Relaxed point defects in Sr3W2O9 (C2/c)

Each is one defect in a periodic cell, named by the atoms that it adds and removes. Nearby atoms may have rearranged, and its site needn't be the most stable one. Unless it was free, the lattice is the bulk crystal's, which may come from another functional.

One interstitial F atom (FO54Sr18W12, charge -1), loosely relaxed in r2SCAN:
85
Lattice="9.6663 0 0.0323 4.8331 8.3768 0.0162 -3.1776 0 13.4064" pbc="T T T"
Sr 5.593 1.342 0.744
Sr 10.593 4.151 0.82
Sr 5.576 7.049 0.886
O 3.379 0.11 1.214
O 0.826 1.226 1.179
O 3.083 2.828 1.211
O 8.263 2.949 1.238
O 5.614 3.929 1.181
O 7.849 5.729 1.227
O 7.775 0.093 1.271
O 3.394 5.72 1.258
O 10.504 6.695 1.282
W 7.211 4.217 1.985
W 2.413 1.373 2.116
W 12.064 6.982 2.204
F 9.545 4.671 2.937
O 6.216 2.027 2.985
O 5.937 5.844 3.032
O 1.444 2.748 3.318
Sr 4.14 4.08 3.321
Sr 8.817 1.495 3.376
Sr 8.757 6.985 3.398
O 3.897 7.378 3.439
O 6.491 8.37 3.363
O 3.775 1.472 3.528
O 11.784 5.424 3.566
O 10.997 7.941 3.568
O 7.434 4.003 3.745
W 5.562 6.96 4.545
W 5.633 1.338 4.597
W 10.681 4.174 4.648
O 7.239 1.2 5.45
O 5.125 2.879 5.428
O 9.503 2.985 5.418
O 9.888 5.623 5.444
O 7.171 6.688 5.404
O 0.178 0.072 5.508
O 4.627 5.68 5.458
O 4.623 0.092 5.556
O 2.456 3.837 5.62
Sr 2.403 1.279 5.766
Sr 12.106 7.021 5.758
Sr 7.311 4.2 6.059
Sr -0.772 1.365 7.456
Sr 4.071 4.185 7.516
Sr 8.932 6.978 7.504
O 4.118 1.628 7.946
O 1.406 2.692 7.937
O 6.69 2.658 7.918
O 1.824 5.455 7.851
O 6.691 8.223 7.867
O 8.946 4.441 7.993
O 6.257 5.485 7.983
O 4.117 7.187 7.958
O 11.119 8.3 7.958
W 5.696 1.408 8.807
W 0.882 4.205 8.793
W 5.706 7.013 8.81
O 2.647 4.072 9.93
O 0.312 0.182 10.009
O 7.483 1.26 9.965
Sr 2.504 1.415 10.047
O 5.138 2.982 10.046
O 7.498 6.857 9.952
Sr 7.342 4.207 10.073
O 9.992 5.77 10.083
Sr 2.511 7 10.059
O 4.863 0.265 10.199
O 0.022 3.063 10.19
O 4.873 5.849 10.227
W -0.731 1.396 11.291
W 4.121 4.197 11.313
W 8.944 6.977 11.332
O 0.844 1.617 12.189
O 7.927 2.639 12.195
O 3.491 2.713 12.161
O 3.096 5.433 12.184
O 8.329 5.499 12.191
O 7.91 8.215 12.189
O 3.51 8.291 12.17
O 5.671 4.383 12.261
O 10.495 7.221 12.269
Sr 5.683 1.408 12.62
Sr 0.879 4.196 12.575
Sr 5.682 6.94 12.626

One interstitial F atom (FO54Sr18W12, charge +1), loosely relaxed in r2SCAN:
85
Lattice="9.6663 0 0.0323 4.8331 8.3768 0.0162 -3.1776 0 13.4064" pbc="T T T"
Sr 5.703 1.401 0.7
Sr 5.614 6.981 0.793
Sr 10.522 4.221 0.896
O 0.795 1.157 1.054
O 3.403 5.704 1.15
O 7.873 5.718 1.133
O 3.433 0.157 1.214
O 3.054 2.841 1.243
O 7.872 0.063 1.311
O 8.239 2.904 1.26
O 5.742 3.931 1.345
O 10.524 6.801 1.302
W 2.314 1.373 1.988
W 7.37 4.288 2.08
W 12.131 6.925 2.152
O 4.927 1.778 3.057
O 9.02 4.43 3.24
O 6.486 8.118 3.179
O 1.407 2.558 3.305
O 11.517 5.344 3.307
Sr 8.95 1.286 3.37
Sr 4.111 4.196 3.393
O 4.091 6.981 3.364
Sr 8.892 6.995 3.365
O 6.471 5.342 3.478
O 3.684 1.294 3.597
F 7.024 2.744 3.622
O 11.274 8.104 3.619
W 10.517 4.163 4.603
W 5.711 6.977 4.622
W 5.771 1.23 4.814
O 0.255 0.062 5.465
O 5.118 2.778 5.484
O 9.505 2.925 5.48
O 2.439 3.919 5.451
O 9.922 5.634 5.48
O 4.797 5.674 5.536
O 7.309 6.862 5.488
O 7.346 1.137 5.635
O 4.793 0.042 5.706
Sr 7.317 4.239 5.893
Sr 12.18 6.877 5.907
Sr 2.461 1.396 5.959
Sr -0.755 1.411 7.591
Sr 4.107 4.189 7.586
Sr 8.925 6.955 7.668
O 4.112 1.633 7.934
O 1.457 2.721 7.942
O 6.659 2.693 7.899
O 8.951 4.399 7.941
O 1.839 5.462 7.865
O 4.122 7.188 7.914
O 6.68 8.264 7.908
O 6.309 5.53 7.98
O 11.143 8.324 8.028
W 5.694 1.443 8.825
W 0.872 4.213 8.788
W 5.696 7.02 8.813
O 0.167 0.313 9.918
O 5.02 3.104 9.969
O 2.498 4.153 10.034
O 9.845 5.898 9.962
Sr 2.481 1.438 10.06
O 7.315 1.383 10.095
Sr 7.323 4.23 10.089
O 7.318 6.943 10.086
Sr 2.485 7.02 10.061
O 4.784 0.319 10.196
O -0.026 3.107 10.179
O 4.791 5.904 10.207
W -0.732 1.434 11.306
W 4.1 4.242 11.326
W 8.944 7.014 11.342
O 0.858 1.607 12.186
O 3.491 2.751 12.165
O 5.67 4.418 12.235
O 3.087 5.466 12.234
O 8.345 5.537 12.203
O 10.52 7.232 12.229
O 3.518 8.317 12.167
O 7.963 8.27 12.241
O 7.987 2.699 12.259
Sr 5.7 1.447 12.51
Sr 0.867 4.168 12.544
Sr 5.732 7.01 12.534

One interstitial F atom (FO54Sr18W12, charge +3), loosely relaxed in r2SCAN:
85
Lattice="9.6663 0 0.0323 4.8331 8.3768 0.0162 -3.1776 0 13.4064" pbc="T T T"
Sr 5.621 1.338 0.805
Sr 10.477 4.24 0.847
Sr 5.654 6.961 0.781
O 0.779 1.147 1.099
O 2.976 2.836 1.18
O 8.244 2.855 1.224
O 3.393 5.743 1.234
O 10.504 6.894 1.175
O 3.304 0.078 1.279
O 7.864 0.1 1.262
O 5.668 3.9 1.265
O 7.9 5.584 1.254
W 2.291 1.382 2.02
W 7.288 4.094 2.078
W 12.058 7.003 2.113
O 1.333 2.737 3.24
O 3.94 1.596 3.346
Sr 3.937 4.192 3.26
O 11.295 5.51 3.307
O 6.193 5.569 3.273
Sr 8.88 6.917 3.34
Sr 8.806 1.334 3.408
O 6.562 2.671 3.428
O 11.088 8.318 3.435
O 6.453 8.368 3.414
O 8.685 4.284 3.483
O 3.921 7.168 3.484
W 5.408 1.431 4.507
W 5.689 6.848 4.491
W 10.401 4.093 4.623
O 2.368 4.022 5.395
O 4.647 0.149 5.525
O 4.899 2.873 5.482
O 9.763 5.568 5.495
O 4.725 5.732 5.535
O 7.205 6.802 5.455
F 0.174 0.093 5.554
O 7.143 1.436 5.584
O 9.596 2.807 5.595
Sr 12.052 6.646 5.61
Sr 2.391 1.414 5.922
Sr 7.301 4.093 5.968
O 7.389 0.412 6.652
O 6.368 0.093 7.544
Sr 4.032 4.254 7.532
Sr 8.914 6.986 7.551
Sr -0.495 1.451 7.876
O 1.639 2.822 7.911
O 6.365 5.486 7.924
O 1.771 5.578 7.894
O 6.66 8.274 7.906
O 4.186 1.71 8.005
O 6.751 2.684 7.981
O 9.004 4.39 8.011
O 4.158 7.103 8.003
W 0.927 4.254 8.811
W 5.749 6.951 8.81
W 5.719 1.539 8.936
O 9.924 8.272 9.796
O 7.538 1.144 9.939
O 2.826 4.088 9.907
O 7.623 6.788 9.915
O 0.383 0.019 10.123
Sr 2.489 1.438 10.056
O 0.129 2.821 10.076
Sr 7.392 4.217 10.123
Sr 2.558 6.973 10.092
O 4.997 5.702 10.211
O 5.243 2.725 10.269
O 10.088 5.486 10.287
W -0.688 1.355 11.321
W 9.002 6.952 11.307
W 4.094 4.24 11.397
O 8.106 8.341 12.058
O 7.995 2.653 12.163
O 3.431 2.764 12.21
O 3.108 5.473 12.248
O 10.567 7.26 12.199
O 3.527 8.273 12.214
O 0.864 1.538 12.269
O 5.684 4.361 12.293
O 8.31 5.587 12.262
Sr 5.756 6.993 12.506
Sr 5.679 1.405 12.587
Sr 0.854 4.125 12.565

One interstitial F atom (FO54Sr18W12, charge +2, atomic moments summing to 0.9 μB), loosely relaxed in r2SCAN:
85
Lattice="9.6663 0 0.0323 4.8331 8.3768 0.0162 -3.1776 0 13.4064" pbc="T T T"
Sr 5.653 1.397 0.828
Sr 10.535 4.181 0.847
Sr 5.655 6.975 0.827
O 0.852 1.158 1.148
O 5.7 4.017 1.114
O 10.516 6.794 1.127
O 7.868 0.073 1.218
O 3.089 2.813 1.185
O 8.258 2.878 1.174
O 3.399 5.704 1.231
O 3.376 0.072 1.258
O 7.908 5.628 1.299
W 7.272 4.099 2.037
W 2.418 1.376 2.061
W 12.047 6.98 2.07
O 6.368 2.598 3.15
O 1.309 2.778 3.187
Sr 8.847 1.353 3.308
Sr 3.984 4.104 3.276
O 6.137 5.503 3.276
O 11.274 5.47 3.28
O 11.018 8.262 3.329
Sr 8.88 6.93 3.357
O 6.399 8.273 3.356
O 3.77 1.519 3.502
O 8.577 4.206 3.522
O 3.89 7.167 3.454
W 5.671 6.825 4.46
W 5.638 1.389 4.599
W 10.444 4.078 4.595
O 7.264 1.31 5.345
O 2.392 3.996 5.385
O 9.759 5.554 5.446
O 7.192 6.743 5.429
F 0.189 0.072 5.544
O 5.034 2.882 5.457
O 4.662 5.752 5.519
Sr 12.025 6.767 5.481
O 4.746 0.113 5.563
O 9.634 2.793 5.572
Sr 2.499 1.397 5.889
Sr 7.339 4.064 5.917
O 12.005 8.271 7.344
Sr 4.046 4.298 7.486
Sr 8.835 6.867 7.476
Sr -0.584 1.444 7.694
O 1.774 5.535 7.783
O 6.733 2.59 7.875
O 1.636 2.795 7.931
O 6.651 8.257 7.857
O 4.177 1.72 8.048
O 9.012 4.326 7.974
O 6.42 5.476 7.98
O 4.189 6.973 8.023
O 10.905 8.227 8.049
W 0.957 4.269 8.777
W 5.775 6.968 8.827
W 5.695 1.653 9.03
O 7.501 1.22 9.926
O 2.796 4.19 9.905
O 7.629 6.897 9.919
O 0.342 0.127 10.035
Sr 2.491 1.44 10.057
O 0.128 2.927 10.125
Sr 7.491 4.287 10.107
O 10.05 5.66 10.137
Sr 2.564 7 10.129
O 4.942 0.283 10.208
O 5.302 3.041 10.161
O 5.035 5.823 10.301
W -0.664 1.404 11.297
W 4.137 4.298 11.397
W 8.975 7.012 11.355
O 3.495 2.759 12.117
O 7.984 2.675 12.153
O 3.126 5.518 12.248
O 8.328 5.55 12.209
O 3.52 8.318 12.177
O 7.995 8.272 12.203
O 0.867 1.569 12.261
O 10.552 7.197 12.258
O 5.67 4.405 12.362
Sr 0.884 4.196 12.529
Sr 5.743 1.393 12.589
Sr 5.728 7.007 12.588

One interstitial Mg atom (MgO54Sr18W12, charge +2), loosely relaxed in r2SCAN:
85
Lattice="9.6663 0 0.0323 4.8331 8.3768 0.0162 -3.1776 0 13.4064" pbc="T T T"
Mg 7.292 4.192 0.032
Sr 5.62 1.336 0.926
Sr 10.516 4.189 0.87
Sr 5.677 6.99 0.869
O 3.361 0.057 1.2
O 0.848 1.197 1.208
O 8.26 2.954 1.249
O 3.408 5.672 1.234
O 10.526 6.773 1.241
O 7.895 0.04 1.316
O 3.055 2.814 1.267
O 5.749 3.889 1.278
O 7.793 5.543 1.416
W 2.417 1.346 2.103
W 12.101 6.941 2.154
W 7.244 4.047 2.505
O 11.307 5.165 3.223
O 6.478 7.985 3.22
O 6.608 2.416 3.285
Sr 8.868 6.944 3.34
O 4.06 1.347 3.379
Sr 8.928 1.294 3.412
Sr 3.982 4.114 3.353
O 1.561 2.43 3.526
O 3.959 6.958 3.478
O 11.148 8.029 3.537
O 8.791 4.178 3.567
O 6.273 5.196 3.615
W 5.638 1.265 4.688
W 10.556 4.152 4.719
W 5.648 6.968 4.696
O 5.057 2.809 5.442
O 0.243 0.082 5.505
O 7.244 1.13 5.525
O 2.474 3.995 5.539
O 9.938 5.639 5.519
O 7.263 6.753 5.497
O 4.68 0.073 5.638
O 9.58 2.877 5.593
O 4.724 5.7 5.629
Sr 2.463 1.412 5.881
Sr 12.152 6.964 5.925
Sr 7.278 4.177 5.963
Sr -0.782 1.41 7.544
Sr 4.087 4.203 7.51
Sr 8.913 6.964 7.589
O 6.653 2.668 7.842
O 6.703 8.296 7.842
O 8.894 4.378 7.922
O 1.795 5.493 7.892
O 4.129 7.248 7.928
O 4.105 1.628 7.962
O 1.433 2.735 7.96
O 6.322 5.569 8.031
O 11.13 8.298 7.967
W 5.717 1.411 8.775
W 0.804 4.219 8.754
W 5.728 7.108 8.782
O 5.063 3.194 9.832
O 0.187 0.379 9.9
O 9.769 5.964 9.921
O 7.352 1.421 10.033
O 2.526 4.199 9.954
Sr 2.497 1.43 10.126
Sr 7.372 4.264 10.13
O 7.244 7.032 10.141
Sr 2.429 7.086 10.051
O 4.854 0.375 10.231
O 0.03 3.211 10.241
O 4.719 5.953 10.153
W 4.108 4.331 10.968
W -0.732 1.439 11.315
W 8.951 7.037 11.367
O 3.595 2.829 12.06
O 3.491 8.33 12.15
O 0.848 1.6 12.218
O 7.966 2.703 12.248
O 5.631 4.498 12.165
O 3.125 5.43 12.237
O 8.33 5.561 12.204
O 10.529 7.176 12.247
O 8.02 8.324 12.283
Sr 5.758 7.044 12.549
Sr 5.701 1.38 12.593
Sr 0.87 4.188 12.6

One interstitial Mg atom (MgO54Sr18W12, charge +1, atomic moments summing to 0.9 μB), loosely relaxed in r2SCAN:
85
Lattice="9.6663 0 0.0323 4.8331 8.3768 0.0162 -3.1776 0 13.4064" pbc="T T T"
Mg 7.286 4.189 0.032
Sr 5.624 1.341 0.922
Sr 10.501 4.194 0.866
Sr 5.685 6.986 0.863
O 3.363 0.063 1.193
O 0.843 1.191 1.205
O 8.265 2.942 1.246
O 3.412 5.678 1.226
O 10.526 6.774 1.238
O 7.89 0.043 1.321
O 3.042 2.82 1.269
O 5.729 3.883 1.274
O 7.799 5.563 1.41
W 2.413 1.343 2.104
W 12.101 6.936 2.158
W 7.244 4.053 2.486
O 11.331 5.182 3.226
O 6.491 8 3.223
O 6.609 2.415 3.299
Sr 8.864 6.939 3.339
Sr 8.925 1.301 3.411
O 4.064 1.351 3.371
Sr 3.99 4.113 3.351
O 1.563 2.432 3.525
O 3.958 6.97 3.475
O 11.14 8.029 3.535
O 8.816 4.186 3.562
O 6.265 5.222 3.61
W 5.64 1.272 4.68
W 10.543 4.154 4.707
W 5.654 6.953 4.689
O 5.052 2.812 5.444
O 0.246 0.078 5.494
O 7.245 1.123 5.528
O 2.469 3.994 5.533
O 9.941 5.649 5.514
O 7.269 6.759 5.504
O 4.677 0.077 5.632
O 9.587 2.873 5.599
O 4.718 5.704 5.638
Sr 2.456 1.41 5.883
Sr 7.285 4.178 5.944
Sr 12.15 6.965 5.928
Sr -0.78 1.41 7.545
Sr 4.082 4.203 7.531
Sr 8.917 6.967 7.589
O 6.659 2.667 7.834
O 6.704 8.294 7.848
O 8.9 4.381 7.927
O 1.788 5.498 7.881
O 4.127 7.256 7.927
O 4.1 1.623 7.954
O 1.43 2.727 7.963
O 6.327 5.568 8.026
O 11.127 8.302 7.978
W 5.71 1.426 8.781
W 0.818 4.219 8.766
W 5.725 7.1 8.79
O 5.079 3.16 9.845
O 0.196 0.374 9.908
O 9.774 5.956 9.927
O 7.359 1.409 10.032
O 2.507 4.189 9.95
Sr 2.498 1.436 10.127
Sr 7.365 4.265 10.129
O 4.726 5.956 10.143
O 7.25 7.028 10.142
Sr 2.435 7.079 10.052
O 4.844 0.361 10.229
O 0.007 3.192 10.236
W 4.11 4.325 10.984
W -0.733 1.444 11.312
W 8.954 7.039 11.367
O 3.579 2.81 12.069
O 3.491 8.329 12.148
O 0.847 1.599 12.222
O 5.645 4.5 12.18
O 3.115 5.44 12.238
O 8.339 5.555 12.203
O 7.962 2.699 12.255
O 10.532 7.185 12.253
O 8.016 8.317 12.289
Sr 5.753 7.036 12.545
Sr 5.692 1.39 12.594
Sr 0.879 4.183 12.6

One interstitial C atom (CO54Sr18W12, charge +2), loosely relaxed in r2SCAN:
85
Lattice="9.6663 0 0.0323 4.8331 8.3768 0.0162 -3.1776 0 13.4064" pbc="T T T"
O 8.23 3.222 0.737
O 7.869 5.412 0.745
Sr 5.559 1.369 0.782
Sr 5.62 6.965 0.765
Sr 10.702 4.217 0.989
O 3.144 2.753 1.219
O 3.369 5.717 1.237
O 7.851 0.168 1.306
O 0.83 1.212 1.319
O 10.523 6.856 1.342
O 8.084 8.326 1.275
O 5.723 3.922 1.355
W 2.435 1.325 2.118
W 12.117 7.033 2.156
W 7.25 4.153 2.32
O 9.068 4.323 3.092
O 4.4 1.454 3.194
O 6.63 5.606 3.225
O 4.378 7.174 3.211
Sr 4.009 4.143 3.347
O 1.694 2.746 3.403
O 6.903 2.698 3.361
O 11.572 5.51 3.449
Sr 9.006 1.336 3.504
Sr 8.937 7.026 3.476
O 1.933 0.101 3.605
O 11.363 8.159 3.623
W 5.65 1.332 4.698
W 10.587 4.201 4.655
W 5.657 7.045 4.686
O 5.074 2.902 5.389
O 9.528 2.939 5.432
O 4.73 5.672 5.408
O 9.845 5.645 5.47
O 7.248 6.713 5.516
O 0.137 0.032 5.606
O 4.651 0.156 5.602
O 7.243 1.255 5.583
O 2.41 4.013 5.613
Sr 2.386 1.409 5.992
Sr 7.311 4.156 6.033
Sr 12.09 6.983 5.983
Sr 4.073 4.229 7.624
Sr -0.863 1.369 7.702
Sr 8.859 6.952 7.69
O 1.361 2.68 7.944
O 1.775 5.43 7.923
O 4.064 7.117 7.934
O 4.04 1.69 7.962
O 6.582 2.693 7.965
O 8.892 4.383 7.975
O 6.275 5.502 7.963
O 6.622 8.214 7.956
O 11.069 8.34 7.982
W 0.815 4.173 8.824
W 5.603 1.431 8.861
W 5.635 6.963 8.854
O 0.126 0.084 10.048
O 4.689 0.129 10.107
O 7.274 1.246 10.087
Sr 2.395 1.368 10.07
O -0.167 2.908 10.123
O 2.373 3.98 10.101
Sr 7.247 4.201 10.09
O 9.81 5.709 10.078
O 7.253 6.817 10.131
Sr 2.414 6.993 10.059
O 5.06 2.889 10.191
O 4.734 5.674 10.153
W -0.846 1.418 11.337
W 3.936 4.179 11.399
W 8.877 6.952 11.378
O 3.324 2.605 12.118
O 2.905 5.528 12.094
O 0.755 1.515 12.217
O 3.367 8.316 12.225
O 7.9 2.665 12.309
O 5.773 4.498 12.318
O 8.315 5.485 12.281
O 10.441 7.21 12.264
O 7.915 8.222 12.271
Sr 5.64 1.327 12.449
Sr 5.661 7.138 12.407
Sr 0.804 4.128 12.5
C 4.827 4.33 13.303

One interstitial C atom (CO54Sr18W12, charge +4), loosely relaxed in r2SCAN:
85
Lattice="9.6663 0 0.0323 4.8331 8.3768 0.0162 -3.1776 0 13.4064" pbc="T T T"
Sr 10.575 4.209 0.629
Sr 5.641 1.457 0.746
Sr 5.566 6.99 0.826
O 3.472 0.105 1.127
O 5.626 4.08 1.118
O 7.853 0.067 1.173
O 0.851 1.173 1.204
O 3.084 2.802 1.226
O 3.278 5.636 1.19
O 7.824 5.666 1.242
O 10.473 6.748 1.225
O 8.207 2.896 1.268
W 2.491 1.289 2.012
W 7.159 4.193 2.01
W 12.064 7.015 2.049
O 6.348 2.345 3.086
O 11.208 4.997 3.191
O 6.483 8.017 3.16
Sr 8.802 1.356 3.316
O 1.201 2.797 3.266
C 10.399 4.006 3.301
O 3.997 6.924 3.309
Sr 3.984 4.139 3.388
O 9.122 4.214 3.355
Sr 8.894 6.882 3.448
O 3.681 1.459 3.517
O 11.208 7.982 3.501
O 6.509 5.087 3.553
W 5.675 1.39 4.625
W 5.626 6.981 4.6
O 0.146 0.054 5.415
O 4.729 0.082 5.484
O 7.248 1.255 5.471
O 5.056 2.848 5.461
O 2.454 3.849 5.534
O 4.714 5.669 5.485
O 7.212 6.836 5.478
O 9.919 5.684 5.582
O 9.447 2.885 5.691
Sr 2.5 1.274 5.824
Sr 7.189 4.232 5.9
Sr 12.156 7.089 5.855
W 10.528 4.166 6.324
Sr -0.78 1.354 7.628
Sr 4.121 4.187 7.57
Sr 8.856 7.068 7.582
O 1.814 5.355 7.706
O 1.38 2.844 7.828
O 9.06 4.483 7.845
O 4.104 1.572 7.92
O 6.649 2.692 7.904
O 6.328 5.549 7.937
O 4.078 7.128 7.935
O 6.562 8.32 7.876
O 11.138 8.312 7.978
W 5.693 1.419 8.791
W 5.672 7.01 8.782
W 0.869 4.298 9.095
O 0.167 0.227 9.987
O 7.358 1.32 10.044
Sr 2.469 1.409 9.996
O 4.998 3.08 9.956
O 2.503 4.135 9.978
Sr 7.25 4.244 10.029
O 9.96 5.838 9.972
O 7.446 6.976 9.951
O -0.053 3.066 10.098
Sr 2.545 7.082 10.107
O 4.795 0.294 10.201
O 4.877 5.846 10.2
W -0.765 1.37 11.329
W 4.163 4.206 11.34
W 8.864 7.12 11.342
O 0.831 1.677 12.139
O 3.48 2.74 12.142
O 3.11 5.467 12.141
O 8.304 5.544 12.063
O 7.958 2.704 12.17
O 10.468 7.198 12.21
O 3.464 8.319 12.248
O 5.686 4.374 12.271
O 7.879 8.28 12.278
Sr 5.729 1.424 12.587
Sr 0.845 4.249 12.596
Sr 5.664 6.961 12.577

One interstitial C atom (CO54Sr18W12, charge +1, atomic moments summing to 0.9 μB), loosely relaxed in r2SCAN:
85
Lattice="9.6663 0 0.0323 4.8331 8.3768 0.0162 -3.1776 0 13.4064" pbc="T T T"
O 8.26 3.201 0.699
O 7.883 5.41 0.737
Sr 5.58 1.392 0.818
Sr 5.631 6.947 0.783
Sr 10.704 4.222 1.019
O 3.127 2.755 1.228
O 3.369 5.718 1.223
O 7.843 0.163 1.295
O 0.831 1.171 1.308
O 5.725 3.931 1.318
O 10.523 6.845 1.346
O 8.105 8.338 1.253
W 2.431 1.314 2.125
W 12.125 7.036 2.163
W 7.256 4.145 2.287
O 9.045 4.323 3.096
O 4.347 1.454 3.203
O 4.327 7.149 3.218
O 1.641 2.71 3.399
Sr 4.064 4.157 3.355
O 11.567 5.45 3.416
O 6.501 5.51 3.418
Sr 8.967 1.354 3.501
O 6.791 2.659 3.451
Sr 8.942 7.036 3.496
O 1.934 0.054 3.574
O 11.358 8.112 3.629
W 10.585 4.187 4.641
W 5.679 1.395 4.676
W 5.665 6.982 4.673
O 9.497 2.949 5.434
O 5.012 2.881 5.474
O 9.857 5.646 5.458
O 4.664 5.698 5.482
O 0.141 0.029 5.556
O 4.666 0.165 5.563
O 7.236 1.235 5.613
O 2.4 3.976 5.601
O 7.238 6.754 5.572
Sr 2.405 1.363 5.952
Sr 7.289 4.168 5.973
Sr 12.094 7.012 5.955
Sr -0.84 1.372 7.643
Sr 4.061 4.223 7.588
Sr 8.886 6.958 7.644
O 1.373 2.685 7.939
O 1.783 5.434 7.911
O 4.042 1.677 7.975
O 6.6 2.691 7.957
O 8.897 4.385 7.962
O 6.27 5.501 7.971
O 4.065 7.144 7.951
O 6.634 8.218 7.956
O 11.072 8.339 7.994
W 0.818 4.177 8.815
W 5.613 1.442 8.86
W 5.642 6.969 8.852
O 0.143 0.112 10.047
O 4.706 0.157 10.132
O 7.286 1.264 10.089
Sr 2.406 1.374 10.071
O -0.156 2.939 10.13
O 2.375 4.005 10.097
Sr 7.263 4.211 10.078
O 9.81 5.744 10.051
O 7.253 6.84 10.136
Sr 2.422 6.996 10.055
O 5.073 2.92 10.174
O 4.737 5.704 10.165
W -0.83 1.42 11.331
W 3.946 4.19 11.4
W 8.892 6.959 11.376
O 3.342 2.605 12.099
O 2.911 5.536 12.099
O 0.769 1.529 12.219
O 3.381 8.321 12.219
O 7.912 2.665 12.304
O 5.787 4.514 12.297
O 8.328 5.486 12.266
O 10.456 7.205 12.267
O 7.926 8.225 12.278
Sr 5.677 7.147 12.421
Sr 5.649 1.327 12.464
Sr 0.816 4.131 12.53
C 4.851 4.327 13.294

One interstitial C atom (CO54Sr18W12, charge +3, atomic moments summing to 0.9 μB), loosely relaxed in r2SCAN:
85
Lattice="9.6663 0 0.0323 4.8331 8.3768 0.0162 -3.1776 0 13.4064" pbc="T T T"
Sr 10.558 4.207 0.624
Sr 5.649 1.447 0.721
Sr 5.579 6.994 0.802
O 3.468 0.112 1.105
O 5.615 4.079 1.108
O 7.86 0.07 1.169
O 0.849 1.174 1.209
O 3.083 2.805 1.219
O 3.277 5.634 1.182
O 10.474 6.747 1.235
O 8.219 2.906 1.272
O 7.826 5.668 1.253
W 2.496 1.29 2
W 7.146 4.193 2.002
W 12.075 7.015 2.044
O 6.356 2.341 3.077
O 6.491 7.99 3.138
O 11.219 5.005 3.22
Sr 8.818 1.369 3.322
O 1.221 2.795 3.296
C 10.41 4.02 3.333
O 3.995 6.922 3.307
Sr 3.967 4.135 3.417
O 9.143 4.224 3.37
O 3.68 1.447 3.509
Sr 8.902 6.88 3.467
O 11.209 7.985 3.497
O 6.506 5.074 3.552
W 5.684 1.384 4.62
W 5.638 6.985 4.593
O 0.157 0.065 5.395
O 5.066 2.851 5.445
O 4.727 0.091 5.483
O 7.254 1.251 5.469
O 4.724 5.674 5.48
O 7.219 6.833 5.471
O 2.458 3.877 5.595
O 9.924 5.703 5.625
O 9.455 2.9 5.73
Sr 2.492 1.315 5.843
Sr 7.21 4.231 5.917
Sr 12.157 7.068 5.87
W 10.521 4.188 6.416
Sr -0.785 1.366 7.645
Sr 4.121 4.191 7.593
Sr 8.865 7.077 7.606
O 1.879 5.431 7.766
O 4.104 1.581 7.91
O 6.641 2.692 7.888
O 1.419 2.763 7.87
O 8.959 4.507 7.871
O 6.302 5.54 7.927
O 4.095 7.177 7.913
O 6.596 8.3 7.868
O 11.139 8.321 7.964
W 5.689 1.424 8.789
W 5.68 7.013 8.777
W 0.858 4.283 9.026
O 0.168 0.216 9.983
O 7.327 1.307 10.047
Sr 2.462 1.425 9.997
O 5.012 3.051 9.966
O 2.497 4.122 10.021
Sr 7.268 4.242 10.02
O 9.92 5.849 9.964
O 7.387 6.951 9.984
O -0.093 3.023 10.078
Sr 2.523 7.053 10.063
O 4.773 0.269 10.172
O 4.83 5.827 10.162
W -0.758 1.395 11.306
W 4.13 4.213 11.323
W 8.883 7.089 11.325
O 0.832 1.666 12.148
O 8.312 5.533 12.084
O 3.492 2.735 12.154
O 7.946 2.699 12.18
O 5.677 4.391 12.24
O 3.121 5.48 12.172
O 10.473 7.201 12.214
O 3.466 8.328 12.215
O 7.896 8.267 12.257
Sr 5.727 1.42 12.546
Sr 0.852 4.241 12.527
Sr 5.671 6.963 12.535

One interstitial Zn atom (O54Sr18W12Zn, charge +2), loosely relaxed in r2SCAN:
85
Lattice="9.6663 0 0.0323 4.8331 8.3768 0.0162 -3.1776 0 13.4064" pbc="T T T"
Zn 7.259 4.186 0.025
Sr 5.6 1.335 0.906
Sr 10.499 4.19 0.868
Sr 5.631 6.993 0.87
O 3.347 0.065 1.186
O 0.826 1.184 1.211
O 3.369 5.668 1.21
O 10.497 6.773 1.239
O 7.862 0.039 1.296
O 3.024 2.815 1.259
O 8.256 2.932 1.26
O 5.691 3.886 1.306
O 7.764 5.587 1.428
W 2.401 1.339 2.098
W 12.074 6.938 2.143
W 7.23 4.063 2.487
O 11.312 5.2 3.237
O 6.498 8.014 3.239
O 6.611 2.44 3.303
Sr 3.965 4.114 3.349
Sr 8.907 1.298 3.4
O 4.063 1.362 3.359
O 3.993 6.967 3.42
Sr 8.859 6.954 3.362
O 1.544 2.451 3.516
O 8.794 4.195 3.53
O 11.152 8.037 3.536
O 6.27 5.191 3.624
W 5.623 1.278 4.681
W 10.536 4.15 4.709
W 5.623 6.971 4.688
O 5.034 2.815 5.44
O 0.212 0.083 5.494
O 7.221 1.134 5.532
O 2.447 3.991 5.538
O 9.908 5.636 5.512
O 7.234 6.749 5.503
O 4.658 0.078 5.62
O 9.55 2.882 5.579
O 4.681 5.714 5.614
Sr 2.437 1.407 5.869
Sr 12.116 6.965 5.92
Sr 7.26 4.172 5.95
Sr -0.797 1.408 7.534
Sr 4.059 4.2 7.503
Sr 8.88 6.966 7.585
O 6.638 2.658 7.839
O 6.66 8.295 7.833
O 4.085 1.621 7.95
O 1.413 2.737 7.944
O 8.874 4.38 7.915
O 1.772 5.489 7.875
O 4.098 7.239 7.92
O 6.285 5.558 8.014
O 11.107 8.289 7.961
W 0.784 4.223 8.745
W 5.695 1.402 8.766
W 5.695 7.095 8.772
O 5.045 3.185 9.825
O 0.165 0.339 9.915
O 2.52 4.181 9.93
O 9.773 5.927 9.932
O 7.325 1.409 10.035
Sr 2.461 1.419 10.091
Sr 7.353 4.257 10.106
O 7.254 7.012 10.097
Sr 2.412 7.076 10.052
O 4.823 0.362 10.217
O 0.006 3.175 10.218
O 4.706 5.935 10.15
W 4.086 4.31 10.967
W -0.754 1.436 11.31
W 8.92 7.032 11.354
O 3.559 2.785 12.026
O 5.633 4.486 12.143
O 0.825 1.598 12.212
O 7.952 2.703 12.246
O 3.069 5.438 12.2
O 8.299 5.556 12.194
O 10.496 7.186 12.24
O 3.46 8.333 12.155
O 7.974 8.307 12.267
Sr 5.722 7.038 12.547
Sr 5.691 1.376 12.582
Sr 0.826 4.182 12.589
